Relaxed structures from a DFT study of interstitial H in amorphous In-Ga-Zn oxide (In:Ga:Zn = 1:3:2)

They can include metastable forms and reference structures, such as a clean host or a free molecule. Learned potentials proposed many of the starting structures, and made any amorphous part.

A periodic cell (Ga36HIn12O96Zn24, charge -1), relaxed in HSE06:
169
Lattice="12.808 0 0 0 12.808 0 0 0 12.808" pbc="T T T"
O 0.623 2.873 0.124
Ga 4.92 7.825 0.066
Ga 1.833 7.806 0.203
Zn 3.223 10.57 0.161
O 10.554 1.656 0.364
Ga 4.868 4.74 0.385
O 7.756 12.499 0.466
In 1.603 0.978 0.761
O 7.879 2.221 0.835
O 10.365 7.751 0.795
O 9.786 4.417 0.903
O 4.775 9.486 0.893
Ga 8.161 10.814 0.894
O 5.104 0.331 1.212
O 5.124 6.401 1.258
In 10.98 12.456 1.343
O 12.188 10.615 1.431
O 2.626 11.973 1.526
Ga 6.858 0.844 1.566
O 5.43 3.507 1.629
O 7.949 7.08 1.723
Ga 9.92 2.721 1.799
Ga 0.518 3.564 1.936
Zn 9.597 6.061 1.868
O 2.326 7.731 1.978
O 9.592 10.878 2.05
O 2.12 2.574 2.14
O 0.081 0.312 2.165
In 10.89 9.176 2.27
O 7.127 10.344 2.341
Zn 0.922 11.342 2.367
Ga 6.42 6.735 2.585
Ga 4.05 12.491 2.614
O 11.695 3.035 2.742
Ga 5.422 9.676 2.669
O 10.103 0.842 2.83
O 0.736 5.171 2.756
In 3.895 3.035 3.021
Zn 6.962 3.463 3.002
O 12.349 7.915 2.966
Zn 2.465 6.02 3.104
O 7.078 0.873 3.344
O 8.832 3.061 3.348
Ga 1.264 8.428 3.315
O 4.514 10.998 3.531
O 5.776 8.122 3.559
O 10.04 5.874 3.735
O 3.896 4.995 3.757
O 1.3 10.161 3.819
Ga 8.364 10.511 3.782
O 3.757 1.015 3.91
In 12.069 1.155 3.907
O 6.883 5.465 3.89
O 9.635 9.164 3.952
Ga 8.805 1.162 4.223
In 12.219 6.18 4.164
O 5.518 3.071 4.404
Zn 10.456 3.782 4.458
O 1.676 7.176 4.614
O 1.02 1.898 4.839
Ga 8.507 5.761 4.873
O 8.873 12.034 4.864
O 12.137 12.033 4.926
Zn 5.923 1.275 4.984
Ga 5.27 4.863 5.1
O 10.511 1.819 5.218
O 7.155 10.191 5.206
Ga 2.496 0.997 5.351
Ga 0.791 11.041 5.376
O 11.966 4.634 5.549
Ga 9.843 8.436 5.602
Zn 6.19 8.529 5.59
O 4.246 8.972 5.617
O 2.345 11.999 5.583
O 11.494 7.635 5.653
In 4.183 10.962 5.784
O 7.781 1.379 5.854
O 9.208 4.445 5.905
O 8.35 7.349 5.856
Zn 10.55 11.658 5.935
Zn 0.477 3.317 6.038
O 5.597 12.455 5.979
Ga 7.349 11.87 6.103
In 3.04 7.402 6.236
O 6.574 4.544 6.42
O 4.396 5.853 6.449
Zn 7.878 3.137 6.673
O 10.011 9.921 6.713
O 0.56 9.938 6.793
Ga 12.611 8.256 6.907
Ga 10.68 1.696 7.031
O 3.104 1.457 7.085
O 1.925 4.077 7.083
Zn 10.634 4.86 7.285
O 1.166 7.117 7.323
O 12.415 2.147 7.426
O 6.427 7.942 7.502
O 10.512 12.781 7.591
O 9.895 6.549 7.918
Ga 8.095 7.165 7.899
O 7.692 11.419 7.876
O 9.643 2.903 7.984
O 3.711 11.173 7.983
In 5.6 4.999 8.145
Zn 0.939 5.358 8.083
Ga 2.645 2.913 8.239
O 3.42 8.209 8.173
Ga 9.092 10.306 8.262
Ga 3.508 0.139 8.412
O 11.996 8.599 8.623
O 6.965 3.05 8.748
O 12.068 4.629 8.687
Ga 5.099 7.917 8.758
Zn 0.19 10.274 8.767
O 4.247 3.482 8.976
O 8.87 8.63 9.049
O 5.207 0.57 9.07
Ga 12.425 2.868 9.121
O 7.37 5.907 9.072
Zn 1.853 7.726 9.166
Ga 10.529 7.658 9.214
Ga 11.12 12.688 9.35
Zn 6.975 12.419 9.406
Ga 8.609 2.557 9.45
O 12.791 11.967 9.46
Ga 5.53 2.289 9.592
Ga 3.644 10.308 9.613
O 10.024 11.119 9.65
O 1.44 2.729 9.735
O 4.938 6.304 9.718
O 1.586 5.975 9.924
O 5.147 9.331 9.911
O 1.856 9.575 9.905
O 8.503 0.796 10.003
O 11.446 1.594 10.102
In 1.74 0.145 10.389
O 11.084 6.887 10.735
Zn 12.665 5.623 10.797
Zn 3.35 5.864 10.802
Ga 6.907 6.167 10.847
H 1.728 9.569 10.907
O 6.384 11.664 11.087
O 8.792 3.237 11.155
Zn 6.532 9.787 11.18
O 3.504 11.408 11.179
O 5.855 1.946 11.357
O 11.466 4.248 11.366
Ga 10.003 10.492 11.373
O 8.628 6.144 11.623
O 11.546 9.554 11.602
Zn 2.258 3.107 11.656
In 4.87 0.164 11.805
O 6.13 4.828 11.849
O 6.465 7.829 11.809
O 2.973 1.289 11.939
Zn 11.81 2.43 11.938
Ga 9.766 4.707 11.857
In 8.918 0.947 12.029
O 3.363 7.464 12.012
O 0.614 12.609 12.117
Zn 7.058 3.22 12.228
Ga 11.586 7.817 12.225
O 8.469 9.73 12.2
O 10.263 12.07 12.209
O 3.306 4.573 12.265
Zn 0.082 10.785 12.36
O 0.347 6.931 12.46
O 1.628 9.585 12.52
Zn 8.399 7.719 12.772

A periodic cell (Ga36In12O96Zn24), relaxed in r2SCAN:
168
Lattice="12.808 0 0 0 12.808 0 0 0 12.808" pbc="T T T"
Ga 4.904 7.918 0.027
O 0.517 2.843 0.191
Ga 1.836 7.841 0.303
O 1.604 9.681 0.316
O 10.572 1.656 0.375
Ga 4.95 4.902 0.439
O 7.71 12.493 0.437
In 1.45 0.898 0.837
O 10.352 7.7 0.776
O 4.779 9.607 0.808
O 7.878 2.208 0.892
Ga 8.14 10.814 0.888
O 9.649 4.404 0.977
O 5.079 0.442 1.195
O 5.168 6.55 1.275
In 10.992 12.404 1.332
O 12.081 10.553 1.403
O 2.643 12.013 1.451
Ga 6.863 0.813 1.595
O 5.504 3.596 1.603
O 7.973 7.152 1.736
Ga 9.859 2.677 1.821
O 2.207 2.675 1.941
Zn 9.581 6.075 1.917
Ga 0.439 3.543 1.994
O 2.347 7.601 2.067
O 9.537 10.874 2.084
Zn 0.99 11.077 2.137
O 0.085 0.185 2.256
In 10.809 9.135 2.289
O 7.074 10.399 2.332
Ga 4.029 12.52 2.55
Ga 6.456 6.836 2.624
Ga 5.39 9.706 2.611
O 10.05 0.814 2.793
O 11.635 2.998 2.798
O 0.68 5.108 2.857
In 3.947 3.041 2.959
Zn 6.99 3.579 2.97
O 12.289 7.868 2.975
Zn 2.412 5.946 3.166
Ga 1.219 8.347 3.326
O 7.047 0.681 3.382
O 8.765 2.997 3.4
O 4.469 11.023 3.487
O 5.788 8.213 3.586
O 3.885 4.969 3.757
O 9.979 5.834 3.795
O 1.322 10.1 3.765
Ga 8.292 10.54 3.797
O 3.79 1.032 3.868
In 12.007 1.103 3.924
O 6.852 5.507 3.904
O 9.497 9.119 3.958
Ga 8.77 1.093 4.217
In 12.164 6.163 4.244
O 5.568 3.066 4.347
Zn 10.382 3.757 4.501
O 1.028 1.955 4.715
O 1.558 7.103 4.674
Zn 5.854 1.248 4.884
Ga 8.452 5.729 4.95
O 8.89 12.019 4.887
O 12.075 12.014 4.942
Ga 5.237 4.852 5.093
Ga 2.461 1.002 5.244
O 10.397 1.767 5.209
O 7.009 10.332 5.225
Ga 0.735 11.003 5.28
O 2.281 12.009 5.439
O 11.883 4.598 5.636
Ga 9.776 8.421 5.611
Zn 6.169 8.579 5.649
O 4.191 8.871 5.603
In 4.019 10.839 5.602
O 11.428 7.639 5.67
O 7.645 1.234 5.92
O 8.275 7.338 5.914
Zn 0.452 3.313 5.985
O 9.122 4.377 5.961
Zn 10.534 11.606 5.97
O 5.406 12.467 6.101
Ga 7.352 11.981 6.155
In 2.928 7.36 6.292
O 6.503 4.503 6.425
O 4.321 5.826 6.438
Zn 7.784 3.076 6.722
O 0.578 9.909 6.718
O 9.899 9.914 6.706
O 3.287 1.429 6.913
Ga 12.562 8.261 6.923
Ga 10.621 1.641 7.012
O 1.904 3.981 7.093
O 12.393 2.023 7.256
Zn 10.616 4.777 7.38
O 1.067 7.082 7.404
Ga 4.386 0.082 7.633
O 6.375 7.968 7.562
O 10.44 12.741 7.617
Ga 8.07 7.154 7.928
O 3.597 11.279 7.9
O 7.63 11.442 7.928
O 9.7 2.897 8.016
O 9.889 6.49 7.962
Ga 2.742 2.778 8.129
In 5.514 5.108 8.118
Zn 0.986 5.306 8.117
O 3.351 8.169 8.193
Ga 9.044 10.3 8.284
O 11.886 8.718 8.579
O 7.036 3.01 8.724
Zn 0.283 10.296 8.732
O 12.182 4.435 8.782
Ga 5.03 8.008 8.82
O 4.264 3.481 8.919
Ga 12.559 2.636 8.972
O 5.291 0.626 9.084
O 7.337 5.862 9.052
O 8.827 8.613 9.061
Ga 10.519 7.675 9.212
Zn 1.76 7.804 9.284
O 0.063 12.07 9.338
O 1.54 2.101 9.418
Ga 11.109 12.654 9.358
Ga 8.663 2.57 9.487
Ga 3.41 10.356 9.515
Zn 7.053 12.438 9.52
Ga 5.577 2.377 9.61
O 10.033 11.093 9.653
O 4.923 6.364 9.784
O 1.737 9.641 9.836
O 1.579 5.963 9.938
O 4.98 9.467 9.928
O 8.572 0.79 10.022
O 11.511 1.56 10.104
In 1.533 0.22 10.538
Zn 12.635 5.549 10.73
O 11.114 6.861 10.697
Ga 6.868 6.197 10.819
Zn 3.297 5.95 10.85
O 3.265 11.643 11.003
O 6.274 11.706 11.122
O 8.774 3.232 11.206
Zn 6.43 9.829 11.18
O 5.803 2.004 11.376
Ga 9.995 10.461 11.383
O 11.418 4.332 11.533
O 8.594 6.185 11.605
O 11.529 9.497 11.563
In 4.783 0.238 11.805
O 6.136 4.843 11.843
O 6.438 7.886 11.754
Zn 11.738 2.491 11.899
Ga 9.697 4.742 11.931
O 2.835 1.335 11.971
O 3.321 7.593 12.011
In 8.927 0.951 12.065
Ga 11.596 7.761 12.22
O 8.432 9.737 12.185
O 10.23 12.051 12.204
O 0.441 12.514 12.217
Zn 7.031 3.231 12.312
Zn 0.104 10.613 12.31
Zn 2.425 3.172 12.428
O 3.322 4.771 12.428
O 0.395 6.966 12.461
Zn 8.391 7.747 12.758
Zn 3.203 10.638 12.804
